Relaxed structures: P42/nmc ZrO2(100) on I-42d CaGeN2(100)

2 cells of ZrO2(100) on 1 of CaGeN2(100), with [001] along [010]; the film is strained by +4.5% and −1.7% in the plane and +0.5% along its normal. The learned potential PET-MAD placed the film on the substrate, for up to three pairs of terminations. DFT then relaxed up to 6 Å on each side of the interface, with the rest of the substrate held and the rest of the film rigid, and the same atoms of each slab alone.

The strained slab of P42/nmc ZrO2(100) alone (44 O and 22 Zr atoms), relaxed in r2SCAN+rVV10:
66
Lattice="5.4352 0 0 0 7.0669 0 0 0 32" pbc="T T F"
O 1.335 1.634 6.856
O 3.853 1.633 6.932
O 1.336 5.167 6.857
O 3.852 5.168 6.933
Zr 2.497 3.4 7.235
Zr 2.499 6.934 7.235
Zr 5.285 1.634 8.423
Zr 5.285 5.168 8.423
O 1.054 3.401 8.692
O 1.054 6.934 8.692
O 3.85 3.401 8.765
O 3.85 6.934 8.766
O 4.854 1.634 10.536
O 4.855 5.168 10.536
O 2.157 1.633 10.689
Zr 3.136 3.4 10.719
O 2.157 5.167 10.689
Zr 3.136 6.934 10.719
Zr 0.483 1.633 12.388
O 1.519 3.4 12.386
O 4.233 3.402 12.387
Zr 0.483 5.166 12.388
O 1.519 6.934 12.386
O 4.233 6.936 12.387
O 2.188 1.628 14.192
O 4.909 1.625 14.194
Zr 3.227 3.396 14.195
O 2.188 5.161 14.192
O 4.909 5.158 14.194
Zr 3.227 6.929 14.195
Zr 0.483 1.633 16
O 1.519 3.4 15.999
O 4.233 3.402 16
Zr 0.483 5.166 16
O 1.519 6.934 15.999
O 4.233 6.936 16
O 2.188 1.628 17.805
O 4.909 1.625 17.806
Zr 3.227 3.396 17.808
O 2.188 5.161 17.805
O 4.909 5.158 17.806
Zr 3.227 6.929 17.808
Zr 0.483 1.633 19.613
O 1.519 3.4 19.612
O 4.233 3.402 19.612
Zr 0.483 5.166 19.613
O 1.519 6.934 19.612
O 4.233 6.936 19.612
O 2.156 1.634 21.304
Zr 3.137 3.401 21.276
O 2.156 5.168 21.304
Zr 3.137 6.935 21.276
O 4.856 1.635 21.461
O 4.856 5.168 21.461
O 3.837 3.401 23.229
O 3.837 6.934 23.229
O 1.039 3.398 23.323
O 1.039 6.932 23.323
Zr 5.289 1.632 23.583
Zr 5.289 5.165 23.583
Zr 2.508 3.402 24.77
Zr 2.508 6.935 24.77
O 3.863 1.637 25.081
O 3.863 5.171 25.081
O 1.354 1.634 25.154
O 1.354 5.168 25.154

The interface (14 Ca, 14 Ge, 28 N, 44 O and 22 Zr atoms), relaxed in r2SCAN+rVV10:
122
Lattice="5.4352 0 0 0 7.0669 0 0 0 51.84" pbc="T T F"
N 1.869 6.686 6.628
N 2.942 0.117 6.866
Ca 5.25 0.204 7.913
Ge 0.013 3.68 8.029
Ge 2.548 1.911 8.065
Ca 2.712 4.976 8.09
N 4.143 2.555 8.837
N 1.76 0.923 9.426
N 0.962 4.194 9.585
N 4.093 6.134 9.775
Ca 0.062 1.825 10.746
Ge 2.738 7.062 10.729
Ge 0.029 5.295 10.78
Ca 2.798 3.397 10.859
N 1.376 6.212 11.681
N 3.657 0.936 12.07
N 4.518 4.46 12.15
N 1.359 2.65 12.556
Ca 0 0 13.484
Ge 2.718 1.767 13.484
Ge 0 3.533 13.484
Ca 2.718 5.3 13.484
N 4.076 2.65 14.413
N 1.789 0.883 14.843
N 0.928 4.417 14.843
N 4.076 6.184 15.274
Ge 2.718 0 16.202
Ca 0 1.767 16.202
Ca 2.718 3.533 16.202
Ge 0 5.3 16.202
N 1.359 6.184 17.13
N 3.646 0.883 17.561
N 4.507 4.417 17.561
N 1.359 2.65 17.991
Ca 0 0 18.92
Ge 2.718 1.767 18.92
Ge 0 3.533 18.92
Ca 2.718 5.3 18.92
N 4.076 2.65 19.848
N 1.806 0.794 20.203
N 0.945 4.315 20.358
N 4.086 6.093 20.71
Ge 2.77 0.018 21.589
Ca 0.165 1.887 21.604
Ca 2.858 3.592 21.663
Ge 0.055 5.327 21.673
N 1.389 6.261 22.561
N 3.701 1.195 22.7
N 4.519 4.575 23.112
N 1.393 2.831 23.634
Ge 2.796 1.727 24.207
Ca 2.587 5.166 24.408
Ge 5.214 3.451 24.454
Ca 0.023 6.976 24.482
N 2.323 0.266 25.146
N 0.742 4.541 25.758
O 0.268 5.676 26.616
O 3.015 5.292 27.032
O 0.628 1.8 27.088
O 3.228 1.923 27.094
Zr 2.071 0.154 27.195
Zr 1.989 3.491 27.314
Zr 4.674 1.844 28.618
Zr 4.539 5.386 28.636
O 3.497 0.089 28.804
O 0.661 3.751 28.812
O 0.673 6.997 28.822
O 3.472 3.61 28.932
O 5.221 1.846 30.623
Zr 1.451 0.067 30.743
O 2.443 1.834 30.741
O 5.158 5.378 30.652
Zr 1.494 3.616 30.768
O 2.451 5.384 30.756
O 0.388 0.078 32.462
O 3.103 0.076 32.461
Zr 4.138 1.842 32.462
O 0.388 3.612 32.462
O 3.103 3.61 32.461
Zr 4.138 5.376 32.462
Zr 1.395 0.072 34.269
O 2.433 1.837 34.267
O 5.147 1.834 34.268
Zr 1.395 3.605 34.269
O 2.433 5.371 34.267
O 5.147 5.368 34.268
O 0.388 0.078 36.074
O 3.103 0.076 36.074
Zr 4.138 1.842 36.075
O 0.388 3.612 36.074
O 3.103 3.61 36.074
Zr 4.138 5.376 36.075
Zr 1.395 0.072 37.882
O 2.433 1.837 37.879
O 5.147 1.834 37.881
Zr 1.395 3.605 37.882
O 2.433 5.371 37.879
O 5.147 5.368 37.881
O 0.388 0.078 39.687
O 3.103 0.076 39.686
Zr 4.138 1.842 39.687
O 0.388 3.612 39.687
O 3.103 3.61 39.686
Zr 4.138 5.376 39.687
Zr 1.485 0.077 41.351
O 2.466 1.843 41.378
Zr 1.485 3.611 41.351
O 2.466 5.377 41.378
O 5.201 1.844 41.536
O 5.201 5.377 41.536
O 0.785 0.076 43.303
O 0.785 3.61 43.303
O 3.582 0.074 43.397
O 3.582 3.608 43.397
Zr 4.768 1.841 43.658
Zr 4.768 5.375 43.658
Zr 2.114 0.078 44.844
Zr 2.114 3.611 44.844
O 0.758 1.847 45.155
O 3.268 1.844 45.228
O 0.758 5.38 45.155
O 3.268 5.377 45.228
